Relaxed structures from a DFT study of ClF3 adsorbed on bare monoclinic ZrO2(-111)

They can include metastable forms and reference structures, such as a clean host or a free molecule. Learned potentials proposed many of the starting structures, and made any amorphous part.

A slab (ClF3O72Zr36), relaxed in r2SCAN+rVV10 with the first 36 atoms held:
112
Lattice="11.9703 0 0 -4.9808 11.1149 0 0 0 30" pbc="T T F"
O 8.003 3.232 5
O 2.352 6.937 5
O -3.298 10.642 5
O 10.682 0.442 5.446
O 5.032 4.147 5.446
O -0.619 7.852 5.446
O 4.436 0.532 5.537
O -1.214 4.237 5.537
O 5.106 7.942 5.537
O 8.232 0.659 5.926
Zr 9.528 2.347 5.899
O 2.582 4.364 5.926
Zr 3.877 6.052 5.899
O -3.069 8.069 5.926
Zr -1.773 9.757 5.899
O 1.8 2.027 6.142
O 8.12 5.732 6.142
O 2.47 9.437 6.142
Zr 3.832 2.599 6.155
Zr -1.819 6.304 6.155
Zr 4.501 10.009 6.155
Zr 6.307 0.128 6.431
Zr 0.589 0.353 6.428
Zr 0.657 3.833 6.431
Zr 6.909 4.058 6.428
Zr 6.976 7.538 6.431
Zr 1.258 7.763 6.428
O 5.876 2.143 6.948
O 0.226 5.848 6.948
O 6.546 9.553 6.948
O -0.562 2.257 7.149
O 5.758 5.962 7.149
O 0.108 9.667 7.149
O 8.593 3.098 7.498
O 2.943 6.803 7.498
O -2.708 10.508 7.498
O 3.769 2.955 8.144
O -1.874 6.656 8.136
O 4.446 10.365 8.133
O 6.693 0.208 8.512
O 1.053 3.924 8.518
O 7.356 7.624 8.509
O 0.246 0.31 8.736
O 6.557 4.013 8.739
O 0.917 7.703 8.744
Zr -0.111 5.768 9.046
Zr 6.212 9.483 9.045
Zr 5.535 2.07 9.057
O 4.253 0.464 9.198
O -1.401 4.179 9.189
O 4.917 7.886 9.216
Zr -0.276 2.298 9.287
Zr 6.04 6 9.309
Zr 0.395 9.692 9.287
Zr 8.612 3.616 9.511
Zr 2.976 7.305 9.524
Zr -2.679 11.018 9.512
O 9.742 1.728 9.6
O 4.081 5.427 9.608
O -1.561 9.122 9.587
Zr 8.449 0.136 9.744
Zr -2.855 7.535 9.747
Zr 2.822 3.814 9.788
O 1.778 1.895 10.095
O 8.092 5.603 10.069
O 2.466 9.289 10.075
O 7.299 1.991 10.285
O 1.639 5.677 10.327
O -4.009 9.383 10.285
O 4.564 2.919 10.676
O -1.094 6.638 10.666
O 5.24 10.373 10.655
O -0.258 2.829 11.304
O 6.041 6.498 11.33
O 0.417 10.18 11.304
O 8.897 3.644 11.644
O -2.39 11.005 11.62
O 3.271 7.325 11.719
O 8.11 0.077 11.834
O -3.19 7.47 11.849
O 2.51 3.77 11.92
Zr 1.423 1.846 12.378
Zr 7.684 2.077 12.365
Zr 7.72 5.55 12.372
Zr 1.976 5.783 12.37
Zr 2.114 9.258 12.37
Zr -3.602 9.482 12.359
O 0.235 0.185 12.639
Zr -1.167 7.009 12.646
O 0.874 7.58 12.621
Zr 5.179 10.777 12.628
Zr 4.531 3.175 12.733
O 6.54 3.853 12.695
O 5.764 1.48 12.839
Zr -1.205 3.559 12.904
O 0.101 5.255 12.895
O 6.438 8.996 12.877
Zr -0.53 10.903 12.909
Zr 5.169 7.392 12.959
O 3.289 1.624 13.322
O 9.56 1.684 13.261
O 3.945 5.338 13.35
O -2.348 5.455 13.341
O -1.746 9.059 13.277
O 3.995 9.259 13.32
O 0.331 2.682 13.796
O 6.698 6.43 13.796
O 1.018 10.049 13.802
F 4.503 3.422 14.969
F 4.209 7.162 15.036
Cl 4.336 5.304 15.207
F 4.679 5.332 16.909

A slab (ClF3O72Zr36), relaxed in r2SCAN+rVV10 with the first 36 atoms held:
112
Lattice="11.9703 0 0 -4.9808 11.1149 0 0 0 30" pbc="T T F"
O 8.003 3.232 5
O 2.352 6.937 5
O -3.298 10.642 5
O 10.682 0.442 5.446
O 5.032 4.147 5.446
O -0.619 7.852 5.446
O 4.436 0.532 5.537
O -1.214 4.237 5.537
O 5.106 7.942 5.537
O 8.232 0.659 5.926
Zr 9.528 2.347 5.899
O 2.582 4.364 5.926
Zr 3.877 6.052 5.899
O -3.069 8.069 5.926
Zr -1.773 9.757 5.899
O 1.8 2.027 6.142
O 8.12 5.732 6.142
O 2.47 9.437 6.142
Zr 3.832 2.599 6.155
Zr -1.819 6.304 6.155
Zr 4.501 10.009 6.155
Zr 6.307 0.128 6.431
Zr 0.589 0.353 6.428
Zr 0.657 3.833 6.431
Zr 6.909 4.058 6.428
Zr 6.976 7.538 6.431
Zr 1.258 7.763 6.428
O 5.876 2.143 6.948
O 0.226 5.848 6.948
O 6.546 9.553 6.948
O -0.562 2.257 7.149
O 5.758 5.962 7.149
O 0.108 9.667 7.149
O 8.593 3.098 7.498
O 2.943 6.803 7.498
O -2.708 10.508 7.498
O 3.781 2.965 8.137
O -1.876 6.681 8.143
O 4.446 10.384 8.125
O 6.686 0.219 8.505
O 1.05 3.914 8.51
O 7.372 7.623 8.513
O 0.243 0.304 8.741
O 6.572 4.024 8.737
O 0.909 7.716 8.735
Zr 5.539 2.071 9.046
Zr -0.111 5.773 9.04
Zr 6.221 9.477 9.053
O 4.243 0.476 9.204
O -1.401 4.175 9.157
O 4.918 7.88 9.166
Zr -0.272 2.287 9.295
Zr 6.044 6.007 9.288
Zr 0.392 9.707 9.285
Zr 8.626 3.629 9.509
Zr 2.97 7.323 9.509
Zr -2.691 10.997 9.537
O 9.753 1.726 9.634
O 4.096 5.429 9.617
O -1.546 9.128 9.625
Zr 8.445 0.132 9.733
Zr 2.801 3.835 9.749
Zr -2.856 7.556 9.792
O 1.803 1.875 10.083
O 8.106 5.621 10.1
O 2.436 9.308 10.069
O 7.3 1.994 10.28
O 1.653 5.69 10.288
O -4.009 9.389 10.297
O 5.159 10.297 10.634
O 4.576 2.951 10.667
O -1.097 6.599 10.667
O -0.202 2.906 11.284
O 6.083 6.564 11.303
O 0.442 10.282 11.301
O 8.931 3.648 11.629
O 3.282 7.356 11.64
O -2.341 10.996 11.721
O 8.109 0.084 11.849
O 2.48 3.775 11.851
O -3.127 7.538 11.932
O 0.132 0.238 12.298
Zr 7.715 2.108 12.346
Zr 1.452 1.844 12.365
Zr 7.763 5.593 12.379
Zr 2.069 5.78 12.357
Zr 2.1 9.269 12.369
Zr -3.685 9.549 12.488
Zr 4.525 3.363 12.638
O 6.567 3.922 12.631
Zr -1.068 6.895 12.65
O 0.916 7.575 12.586
Zr 5.146 10.748 12.6
O 5.8 1.601 12.901
Zr -1.176 3.524 12.899
O 0.164 5.219 12.929
Zr 5.128 7.298 12.898
O 6.38 9.011 12.861
Zr -0.443 11.097 12.887
O 9.568 1.686 13.251
O 3.349 1.814 13.332
O -2.321 5.401 13.341
O 3.933 5.394 13.26
O 3.952 9.179 13.347
O -1.57 8.995 13.369
O 0.335 2.598 13.79
O 6.674 6.431 13.795
O 1.003 10.104 13.801
F -3.421 10.35 14.379
F -0.772 7.483 15.033
Cl -1.877 8.809 15.136
F -1.943 8.424 16.831

A slab (ClF3O72Zr36), relaxed in r2SCAN+rVV10 with the first 36 atoms held:
112
Lattice="11.9703 0 0 -4.9808 11.1149 0 0 0 30" pbc="T T F"
O 8.003 3.232 5
O 2.352 6.937 5
O -3.298 10.642 5
O 10.682 0.442 5.446
O 5.032 4.147 5.446
O -0.619 7.852 5.446
O 4.436 0.532 5.537
O -1.214 4.237 5.537
O 5.106 7.942 5.537
O 8.232 0.659 5.926
Zr 9.528 2.347 5.899
O 2.582 4.364 5.926
Zr 3.877 6.052 5.899
O -3.069 8.069 5.926
Zr -1.773 9.757 5.899
O 1.8 2.027 6.142
O 8.12 5.732 6.142
O 2.47 9.437 6.142
Zr 3.832 2.599 6.155
Zr -1.819 6.304 6.155
Zr 4.501 10.009 6.155
Zr 6.307 0.128 6.431
Zr 0.589 0.353 6.428
Zr 0.657 3.833 6.431
Zr 6.909 4.058 6.428
Zr 6.976 7.538 6.431
Zr 1.258 7.763 6.428
O 5.876 2.143 6.948
O 0.226 5.848 6.948
O 6.546 9.553 6.948
O -0.562 2.257 7.149
O 5.758 5.962 7.149
O 0.108 9.667 7.149
O 8.593 3.098 7.498
O 2.943 6.803 7.498
O -2.708 10.508 7.498
O 3.773 2.949 8.138
O -1.875 6.663 8.137
O 4.437 10.343 8.136
O 6.693 0.215 8.508
O 1.046 3.918 8.512
O 7.358 7.618 8.523
O 0.24 0.302 8.732
O 6.568 4.019 8.742
O 0.913 7.711 8.737
Zr 5.54 2.071 9.048
Zr -0.11 5.775 9.048
Zr 6.217 9.481 9.059
O 4.25 0.475 9.21
O -1.394 4.176 9.197
Zr -0.273 2.287 9.288
Zr 6.032 6.004 9.349
O 4.931 7.875 9.272
Zr 0.399 9.704 9.284
Zr 8.622 3.593 9.484
Zr 2.966 7.302 9.52
Zr -2.687 11.008 9.523
O 9.736 1.727 9.579
O 4.072 5.426 9.583
O -1.551 9.132 9.597
Zr 8.451 0.129 9.751
Zr 2.798 3.827 9.755
Zr -2.845 7.561 9.752
O 1.78 1.877 10.069
O 8.126 5.592 10.073
O 2.45 9.291 10.075
O 7.297 1.993 10.288
O 1.648 5.688 10.304
O -3.997 9.39 10.294
O 5.232 10.388 10.643
O 4.581 2.968 10.664
O -1.087 6.644 10.664
O -0.26 2.789 11.31
O 0.419 10.229 11.296
O 6.055 6.339 11.401
O 8.9 3.65 11.63
O 3.273 7.333 11.7
O -2.401 11.029 11.676
O 8.107 0.08 11.836
O 2.438 3.726 11.838
O -3.196 7.449 11.853
Zr 7.832 5.466 12.236
Zr 1.439 1.815 12.367
Zr 7.678 2.072 12.377
Zr 2.037 5.736 12.382
Zr 2.079 9.256 12.359
Zr -3.616 9.452 12.428
O 0.213 0.145 12.612
Zr 4.513 3.305 12.649
Zr -1.126 7.002 12.645
O 0.898 7.563 12.625
Zr 5.165 10.734 12.637
O 6.586 3.889 12.77
O 6.378 8.886 12.774
O 5.765 1.535 12.859
Zr -1.168 3.537 12.921
O 0.125 5.228 12.919
Zr -0.518 10.967 12.9
Zr 5.005 7.313 13.018
O 3.915 5.282 13.212
O -1.68 9.029 13.221
O 9.547 1.686 13.266
O -2.335 5.435 13.336
O 3.944 9.223 13.274
O 3.314 1.75 13.352
O 0.341 2.633 13.807
F 6.902 6.442 13.82
O 0.999 10.078 13.798
O -3.822 9.606 14.842
F 4.729 7.289 14.947
F 5.744 10.648 15.108
Cl 6.813 9.34 15.481
